Relaxed structures: Cr3Si on ZnS(110)

The contact is strained to fit the semiconductor's face, in one or more orientations, and the learned potential PET-MAD chose the terminations. DFT then relaxed each cell, with the semiconductor's middle held.

A periodic cell with two interfaces (Cr66S59Si24Zn51), relaxed in r2SCAN:
200
Lattice="7.6198 0 0 0 10.776 0 -3.2132 4.27 39.8893" pbc="T T T"
Zn 1.905 2.694 0
Zn 5.715 2.694 0
S 0 4.041 0
S 3.81 4.041 0
Zn 1.905 8.082 0
Zn 5.715 8.082 0
S 0 9.429 0
S 3.81 9.429 0
S 1.905 1.347 1.905
S 5.715 1.347 1.905
Zn 0 5.388 1.905
Zn 3.81 5.388 1.905
S 1.905 6.735 1.905
S 5.715 6.735 1.905
Zn 0 10.776 1.905
Zn 3.81 10.776 1.905
Zn 1.905 2.694 3.81
Zn 5.715 2.694 3.81
S 0 4.041 3.81
S 3.81 4.041 3.81
Zn 1.905 8.082 3.81
Zn 5.715 8.082 3.81
S 0 9.429 3.81
S 3.81 9.429 3.81
S 1.899 1.335 5.717
S 5.714 1.353 5.731
Zn 0.003 5.387 5.707
Zn 3.797 5.391 5.697
S 1.902 6.744 5.723
S 5.708 6.722 5.707
Zn -0.01 10.772 5.711
Zn 3.813 10.775 5.719
Zn 1.885 2.659 7.633
Zn 5.71 2.683 7.647
S -0.001 4.033 7.617
S 3.788 4.007 7.58
Zn 1.912 8.128 7.605
Zn 5.698 8.07 7.596
S -0.026 9.426 7.613
S 3.825 9.459 7.648
Zn 3.746 5.363 9.435
S 1.864 1.289 9.529
Zn 0.055 5.438 9.461
S 5.687 6.659 9.492
S 1.922 6.788 9.522
S 5.704 1.401 9.61
Zn -0.055 10.728 9.562
Zn 3.807 10.754 9.628
Zn 5.64 8.301 11.098
S 3.689 3.91 11.331
Zn 1.849 8.35 11.3
Zn 5.797 2.917 11.362
S 0.143 4.13 11.416
Zn 1.826 2.458 11.518
S -0.11 9.487 11.465
S 3.801 9.509 11.547
Zn 3.327 5.56 12.826
S 5.428 6.372 13.298
S 1.741 7.095 13.349
Zn 0.008 5.471 13.352
S 1.613 11.705 13.386
S 6.182 2.662 13.858
S 2.535 4.132 14.842
S 6.398 9.48 14.834
Cr 5.465 4.714 15.133
Cr 0.156 12.082 15.158
Cr 5.107 7.325 15.341
Cr 2.593 8.17 15.333
Cr 2.485 10.882 15.251
Cr 0.053 3.72 15.416
Si 5.673 2.306 16.054
Si -0.451 6.04 16.115
Si 0.755 9.601 16.105
Si 4.432 9.604 16.08
Si 2.004 2.324 16.171
Si 3.357 6.019 16.175
Cr 3.956 3.765 16.817
Cr -1.165 10.95 16.82
Cr 1.393 4.67 16.895
Cr 1.492 7.421 16.892
Cr -1.184 8.216 16.878
Cr 3.813 11.753 16.881
Cr 0.066 2.386 17.695
Cr -1.171 4.184 17.657
Cr 5.218 6.01 17.706
Cr 1.326 11.354 17.725
Cr 3.938 7.83 17.764
Cr 2.638 9.583 17.777
Cr 2.655 2.851 18.48
Cr 2.682 5.564 18.524
Cr 0.106 6.438 18.503
Cr 0.116 9.145 18.498
Cr 5.18 10.044 18.476
Cr 5.181 12.73 18.485
Si 0.748 4.201 19.282
Si 4.56 4.193 19.274
Si 2.014 7.787 19.327
Si 5.841 7.806 19.311
Si -0.555 11.376 19.3
Si 3.276 11.394 19.299
Cr -1.164 2.857 20.088
Cr -1.15 5.554 20.081
Cr 3.933 6.44 20.101
Cr 3.935 9.154 20.111
Cr 1.368 10.034 20.099
Cr 1.366 12.738 20.08
Cr 3.915 2.408 20.894
Cr 2.652 4.2 20.894
Cr 1.382 5.992 20.909
Cr 0.112 7.789 20.901
Cr -1.163 9.592 20.905
Cr 5.186 11.387 20.9
Cr 0.104 3.761 21.703
Cr 5.184 4.646 21.696
Cr 5.202 7.35 21.73
Cr 2.658 8.239 21.713
Cr 2.648 10.943 21.698
Cr 0.104 11.836 21.706
Si 2.008 2.409 22.502
Si -0.524 5.994 22.512
Si 3.281 5.992 22.502
Si 0.738 9.589 22.493
Si 4.559 9.604 22.525
Si -1.789 13.18 22.491
Cr 3.921 3.746 23.288
Cr 1.38 4.648 23.313
Cr 1.401 7.363 23.302
Cr -1.169 8.232 23.298
Cr -1.154 10.943 23.316
Cr 3.921 11.852 23.268
Cr -1.187 4.187 24.106
Cr 5.157 5.971 24.119
Cr 3.929 7.795 24.112
Cr 2.637 9.605 24.088
Cr 1.375 11.372 24.079
Cr 0.103 13.193 24.11
Cr 2.558 2.802 24.916
Cr 2.71 5.572 24.906
Cr 0.103 6.433 24.886
Cr 0.165 9.166 24.915
Cr 5.144 10.006 24.941
Cr 5.228 12.774 24.884
Si 3.331 11.439 25.637
Si 0.811 4.247 25.725
Si 2.055 7.726 25.709
Si -1.729 7.834 25.702
Si -0.581 11.409 25.722
Si 4.384 4.068 25.753
Cr -1.285 5.486 26.243
Cr 3.787 9.137 26.538
Cr -1.01 3.079 26.605
Cr 1.174 9.826 26.6
Cr 1.278 12.593 26.581
Cr 4.189 6.541 26.652
S 2.768 11.096 27.72
S 4.992 4.421 27.86
S 0.411 8.751 28.363
S 0.325 13.483 28.4
Zn -1.248 7.169 28.512
S 4.178 8.039 28.453
S 2.455 5.648 30.208
S -1.419 11.064 30.28
Zn 0.676 4.229 30.352
S -1.189 5.718 30.369
Zn 0.503 9.841 30.486
S 2.455 11.015 30.528
Zn 4.403 4.617 30.624
Zn 4.371 9.832 30.708
Zn 2.435 6.887 32.171
Zn -1.333 12.304 32.195
S 4.421 13.751 32.239
Zn -1.261 7.005 32.335
S 4.379 8.218 32.323
S 0.606 8.332 32.279
Zn 2.49 12.421 32.312
S 0.554 13.698 32.263
Zn 0.592 4.267 34.169
Zn 4.391 4.278 34.181
S -1.312 5.608 34.192
S 2.485 5.617 34.163
Zn 0.602 9.679 34.178
Zn 4.402 9.653 34.18
S -1.319 11.012 34.167
S 2.512 11.02 34.198
Zn -1.308 6.964 36.079
Zn 2.502 6.964 36.079
S 0.597 8.311 36.079
S 4.407 8.311 36.079
Zn -1.308 12.352 36.079
Zn 2.502 12.352 36.079
S 0.597 13.699 36.079
S 4.407 13.699 36.079
Zn 0.597 4.27 37.984
Zn 4.407 4.27 37.984
S -1.308 5.617 37.984
S 2.502 5.617 37.984
Zn 0.597 9.658 37.984
Zn 4.407 9.658 37.984
S -1.308 11.005 37.984
S 2.502 11.005 37.984

A periodic cell with two interfaces (Cr57S40Si17Zn34), relaxed in r2SCAN:
148
Lattice="3.8099 5.388 0 -7.6198 5.388 0 2.2258 -4.1141 38.1291" pbc="T T T"
Zn -1.905 2.694 0
Zn 1.905 2.694 0
S -3.81 4.041 0
S 0 4.041 0
Zn -1.905 8.082 0
S -3.81 9.429 0
Zn 0 0 1.905
S -1.905 1.347 1.905
Zn -3.81 5.388 1.905
Zn 0 5.388 1.905
S -5.715 6.735 1.905
S -1.905 6.735 1.905
Zn -1.905 2.694 3.81
Zn 1.905 2.694 3.81
S -3.81 4.041 3.81
S 0 4.041 3.81
Zn -1.905 8.082 3.81
S -3.81 9.429 3.81
Zn 0.024 0.038 5.68
S -1.891 1.368 5.745
Zn -3.822 5.349 5.745
Zn 0.014 5.406 5.694
S -1.919 6.694 5.675
S -5.686 6.761 5.739
Zn 1.936 2.793 7.607
S -3.843 3.942 7.635
S 0.006 4.073 7.605
S 3.885 4.061 7.569
Zn -1.933 7.992 7.591
Zn -1.872 2.692 7.697
Zn 0.171 0.152 9.302
S -1.998 6.579 9.426
S 1.98 1.568 9.546
Zn -4.005 5.217 9.541
Zn 0.065 5.46 9.464
S -1.761 1.316 9.594
S 0.531 -0.569 11.545
S 0.481 4.045 11.501
Si -3.265 6.543 11.556
S -3.652 2.559 11.654
Cr 2.042 2.138 11.998
Cr -1.508 1.722 12.062
Cr -4.737 4.56 12.144
Cr -1.847 4.649 12.23
Cr 2.32 4.59 12.957
Cr 0.444 5.887 13.028
Cr -3.366 8.482 12.993
Cr -1.528 7.214 13.099
Cr 0.969 0.588 13.466
Cr -0.134 3.114 13.509
Cr -2.87 3.285 13.656
Cr -3.908 5.857 13.761
Si 2.288 2.52 14.446
Si -1.435 1.217 14.462
Si -5.308 3.902 14.485
Si -1.482 5.191 14.521
Cr -0.049 -0.812 15.184
Cr 0.896 4.529 15.183
Cr -3.87 1.857 15.251
Cr -2.926 7.25 15.277
Cr 2.322 0.524 16.013
Cr 0.431 1.855 15.995
Cr -1.483 3.203 16.019
Cr -3.389 4.55 16.027
Cr -1.969 0.495 16.766
Cr -5.775 3.205 16.799
Cr 2.822 3.231 16.764
Cr -1 5.921 16.803
Si 0.416 -0.157 17.539
Si 0.429 3.884 17.537
Si -3.38 2.532 17.562
Si -3.396 6.571 17.576
Cr -1.006 1.86 18.307
Cr 1.847 1.861 18.3
Cr -1.957 4.547 18.321
Cr -4.821 4.556 18.317
Cr 4.223 3.215 19.092
Cr 2.329 4.555 19.089
Cr 0.427 5.9 19.1
Cr -1.476 7.25 19.104
Cr 0.901 0.514 19.879
Cr -2.917 3.208 19.887
Cr -0.049 3.218 19.873
Cr -3.862 5.91 19.894
Si 2.319 2.523 20.636
Si -5.305 3.882 20.649
Si -1.485 5.225 20.644
Si -1.468 1.195 20.654
Cr -0.079 -0.852 21.42
Cr -3.855 1.867 21.418
Cr 0.909 4.569 21.395
Cr -2.9 7.256 21.397
Cr 2.341 0.504 22.201
Cr 0.426 1.869 22.213
Cr -1.48 3.207 22.198
Cr -3.401 4.55 22.172
Cr -1.957 0.545 23.005
Cr -5.727 3.241 23.006
Cr 2.769 3.183 22.965
Cr -1.042 5.871 22.965
Si 0.431 -0.131 23.739
Si 0.355 3.904 23.673
Si -3.41 6.557 23.679
Si -3.315 2.603 23.756
Cr 1.889 1.697 24.618
Cr -1.006 1.842 24.618
Cr -4.783 4.595 24.587
Cr -2.071 4.633 24.558
Cr 2.336 4.337 25.115
Cr -1.424 7.235 25.068
Cr 4.167 3.168 25.154
Cr 0.269 5.972 25.186
S 0.595 3.053 25.823
Cr 4.131 1.174 26.138
Zn -3.406 3.183 26.323
S 2.07 0.25 26.472
S -1.668 0.731 26.509
S -1.477 5.47 26.648
S 4.112 2.573 28.308
S -3.501 2.699 28.614
Zn 2.167 1.353 28.694
S 0.328 2.674 28.734
Zn -1.584 6.755 28.75
Zn -1.55 1.42 28.778
Zn 0.295 -1.479 30.379
S -1.579 -0.101 30.511
S 2.195 -0.121 30.485
Zn -3.483 4.014 30.527
Zn 0.323 3.963 30.576
S -1.577 5.331 30.554
Zn 2.21 1.25 32.392
Zn -1.571 1.26 32.41
S -3.478 2.624 32.409
S 4.109 2.622 32.359
Zn -1.592 6.691 32.438
S 0.321 2.605 32.464
Zn 0.321 -1.42 34.319
S -1.584 -0.073 34.319
S 2.226 -0.073 34.319
Zn -3.489 3.968 34.319
Zn 0.321 3.968 34.319
S -1.584 5.315 34.319
Zn -1.584 1.274 36.224
Zn 2.226 1.274 36.224
S -3.489 2.621 36.224
S 0.321 2.621 36.224
S 4.131 2.621 36.224
Zn -1.584 6.662 36.224

A periodic cell with two interfaces (Cr101S72Si35Zn66), relaxed in r2SCAN:
274
Lattice="3.8099 5.388 0 -11.4297 10.776 0 4.6228 -0.0488 42.0201" pbc="T T T"
Zn -1.905 2.694 0
Zn 1.905 2.694 0
S -3.81 4.041 0
S 0 4.041 0
Zn -5.715 8.082 0
Zn -1.905 8.082 0
S -7.62 9.429 0
S -3.81 9.429 0
Zn -5.715 13.47 0
S -7.62 14.817 0
Zn -3.81 5.388 1.905
Zn 0 5.388 1.905
Zn 3.81 5.388 1.905
S -5.715 6.735 1.905
S -1.905 6.735 1.905
S 1.905 6.735 1.905
Zn -7.62 10.776 1.905
Zn -3.81 10.776 1.905
S -9.525 12.123 1.905
S -5.715 12.123 1.905
Zn -1.905 2.694 3.81
Zn 1.905 2.694 3.81
S -3.81 4.041 3.81
S 0 4.041 3.81
Zn -5.715 8.082 3.81
Zn -1.905 8.082 3.81
S -7.62 9.429 3.81
S -3.81 9.429 3.81
Zn -5.715 13.47 3.81
S -7.62 14.817 3.81
Zn -3.808 5.406 5.697
Zn -0.004 5.389 5.708
Zn 3.831 5.402 5.712
S -5.725 6.739 5.713
S -1.895 6.742 5.688
S 1.909 6.72 5.686
Zn -7.624 10.764 5.73
Zn -3.811 10.767 5.717
S -5.72 12.115 5.735
S -9.507 12.15 5.75
Zn -1.947 2.669 7.612
Zn 1.932 2.809 7.618
S -0.033 4.012 7.592
Zn -1.864 8.083 7.606
S -7.632 9.395 7.632
S -3.819 9.376 7.595
S 0.008 9.468 7.606
S -7.542 14.824 7.635
Zn -5.735 8.017 7.685
Zn -5.691 13.399 7.696
Zn -3.787 5.729 9.222
Zn -0.085 5.532 9.329
Zn 3.807 5.606 9.333
Zn -3.715 10.847 9.332
S 1.857 6.711 9.441
S -1.88 6.883 9.529
Zn -7.707 10.735 9.508
S 1.95 1.484 9.563
S -5.74 6.805 9.634
S -5.727 11.991 9.596
S -8.331 9.548 11.445
S -0.342 4.027 11.588
S 3.703 4.92 11.649
S 0.673 8.188 11.678
Zn -4.982 12.718 11.723
Zn 2.152 1.976 11.797
S -3.934 9.943 12.037
S -3.351 5.806 12.107
Cr -1.599 2.879 13.289
Si -0.761 5.297 13.319
Si 3.71 6.363 13.341
Cr -6.162 15.147 13.288
Si -6.23 8.436 13.419
Cr -7.62 10.384 13.439
Si -6.97 12.757 13.388
Cr 0.75 3.334 13.471
Cr 2.925 3.877 13.472
Cr -4.817 6.517 13.54
Cr -2.347 7.169 13.509
Cr -0.226 7.607 13.483
Si -1.637 9.526 13.454
Cr -5.495 10.819 13.477
Cr -3.11 11.506 13.457
Cr 2.19 1.451 14.318
Cr -3.08 4.733 14.333
Cr -3.942 8.973 14.276
Cr 1.458 5.79 14.368
Cr -4.666 13.288 14.381
Si 1.064 7.953 15.521
Si -8.858 10.082 15.522
Cr -0.273 2.026 15.593
Si 1.822 3.622 15.62
Cr -0.664 4.168 15.553
Cr 3.932 5.257 15.553
Cr -1.054 6.315 15.646
Si -3.521 6.869 15.599
Cr -6.392 9.562 15.623
Cr -1.792 10.636 15.641
Si -4.268 11.135 15.578
Cr -6.757 11.725 15.632
Cr -7.139 13.877 15.575
Cr -5.997 7.407 15.667
Cr -1.42 8.479 15.678
Cr 2.195 1.451 16.623
Cr -3.131 4.697 16.626
Cr 1.438 5.796 16.609
Cr -4.66 13.327 16.614
Cr -3.91 9.011 16.664
Cr 0.683 3.346 17.797
Cr 2.946 3.91 17.793
Si -0.851 5.229 17.815
Si 3.721 6.317 17.788
Cr -4.637 6.583 17.819
Cr -2.398 7.125 17.82
Cr -0.067 7.656 17.797
Cr 2.167 8.204 17.785
Si -6.184 8.484 17.835
Si -1.614 9.558 17.846
Cr -7.732 10.367 17.788
Cr -5.403 10.909 17.803
Cr -3.166 11.45 17.818
Si -6.951 12.799 17.806
Cr -6.157 15.208 17.778
Cr 2.197 1.473 18.89
Cr 1.434 5.785 18.905
Cr -3.894 9.006 18.909
Cr 0.667 10.085 18.917
Cr -4.659 13.324 18.921
Cr 4.285 3.089 20.018
Si 1.811 3.622 20.015
Cr -0.662 4.16 20.035
Cr 3.91 5.24 20.01
Cr -1.049 6.316 20.035
Cr 3.524 7.399 20.007
Si 1.049 7.936 20.032
Cr -1.423 8.467 20.044
Cr -6.377 9.554 20.03
Cr -1.804 10.626 20.05
Si -4.277 11.156 20.031
Cr -6.755 11.705 20.016
Cr -2.178 12.78 20.034
Si -5.045 15.484 20.018
Si -3.518 6.854 20.051
Cr 2.196 1.469 21.137
Cr 1.425 5.78 21.131
Cr -4.662 13.318 21.126
Cr -3.89 9.011 21.171
Cr 0.674 10.086 21.162
Cr 0.685 3.357 22.242
Cr 2.925 3.904 22.232
Cr 5.263 4.422 22.242
Si 3.711 6.328 22.21
Si -6.178 8.471 22.236
Cr -7.724 10.358 22.245
Cr -5.398 10.897 22.247
Si -6.951 12.785 22.219
Si -0.86 5.245 22.255
Cr -2.393 7.13 22.287
Cr -0.07 7.658 22.28
Cr 2.167 8.212 22.256
Si -1.6 9.545 22.273
Cr -3.149 11.445 22.263
Cr -0.821 11.962 22.283
Cr 2.188 1.464 23.389
Cr 1.425 5.786 23.438
Cr -3.881 9.005 23.39
Cr -4.646 13.33 23.426
Cr 0.655 10.089 23.462
Cr 4.293 3.1 24.413
Cr -0.685 4.154 24.432
Cr 3.926 5.245 24.374
Cr 3.535 7.409 24.429
Cr -6.362 9.557 24.434
Cr -6.754 11.709 24.402
Cr -2.143 12.79 24.446
Si 1.819 3.601 24.464
Cr -1.06 6.33 24.48
Si 1.07 7.928 24.519
Cr -1.443 8.462 24.532
Cr -1.804 10.627 24.485
Si -4.273 11.164 24.483
Si -5.035 15.506 24.471
Si -3.491 6.859 24.575
Cr -4.632 13.33 25.643
Cr 1.393 5.731 25.705
Cr -3.898 9.033 25.701
Cr 0.596 10.057 25.743
Cr 2.177 1.462 25.807
Cr 5.132 4.341 26.527
Si 3.691 6.251 26.547
Cr 0.596 3.341 26.584
Cr 2.97 3.918 26.608
Si -0.919 5.172 26.614
Cr -7.644 10.41 26.556
Cr -5.47 10.888 26.615
Cr -3.076 11.542 26.599
Si -6.904 12.782 26.592
Cr -0.075 7.676 26.682
Cr -0.93 11.954 26.661
Si -2.342 13.9 26.663
Cr 2.244 8.126 26.758
Si -1.703 9.556 26.783
Cr -2.322 7.152 26.882
S 2.096 2.362 28.008
Cr -3.885 9.226 27.966
Zn 0.729 9.874 28.234
S -5.022 15.097 28.377
Zn 0.964 5.236 28.456
S -4.269 11.478 28.511
S -0.816 6.838 28.711
S -3.98 7.062 28.679
Zn 4.087 4.964 28.808
S 2.635 6.89 28.848
Zn -6.448 10.23 28.79
Zn -4.872 13.464 30.314
S -2.843 9.462 30.479
Zn 2.462 2.627 30.614
S 0.75 4.119 30.605
S 0.826 9.525 30.55
S 4.434 3.794 30.748
Zn -1.009 8.11 30.663
Zn 2.685 8.177 30.745
Zn -4.61 8.079 30.819
S -2.828 14.607 30.775
S 2.645 1.183 32.423
Zn -3.003 10.763 32.398
S -4.901 12.117 32.353
Zn 0.827 5.388 32.535
S -1.057 6.74 32.528
S 2.725 6.72 32.549
Zn -6.773 10.757 32.529
Zn 0.868 10.783 32.513
Zn 4.535 5.261 32.55
S -1.056 12.052 32.577
Zn -4.89 13.4 34.33
Zn 2.687 2.581 34.351
S 4.598 3.924 34.429
S 0.83 3.993 34.403
Zn -1.091 8.088 34.421
S -2.998 9.432 34.357
S 0.837 9.404 34.399
Zn -1.076 13.457 34.439
S -2.999 14.78 34.412
Zn 2.728 8.052 34.451
S 2.703 1.284 36.291
Zn 0.818 5.34 36.311
Zn 4.618 5.315 36.307
S -1.083 6.702 36.299
S 2.725 6.678 36.32
Zn -6.808 10.735 36.319
Zn -3.001 10.733 36.3
Zn 0.823 10.741 36.314
S -4.902 12.086 36.276
S -1.088 12.079 36.313
Zn 2.718 2.645 38.21
S 0.813 3.992 38.21
S 4.623 3.992 38.21
Zn -1.092 8.033 38.21
Zn 2.718 8.033 38.21
S -2.997 9.38 38.21
S 0.813 9.38 38.21
Zn -4.902 13.421 38.21
Zn -1.092 13.421 38.21
S -2.997 14.768 38.21
Zn 0.813 5.339 40.115
Zn 4.623 5.339 40.115
S -1.092 6.686 40.115
S 2.718 6.686 40.115
S 6.528 6.686 40.115
Zn -6.807 10.727 40.115
Zn -2.997 10.727 40.115
Zn 0.813 10.727 40.115
S -4.902 12.074 40.115
S -1.092 12.074 40.115
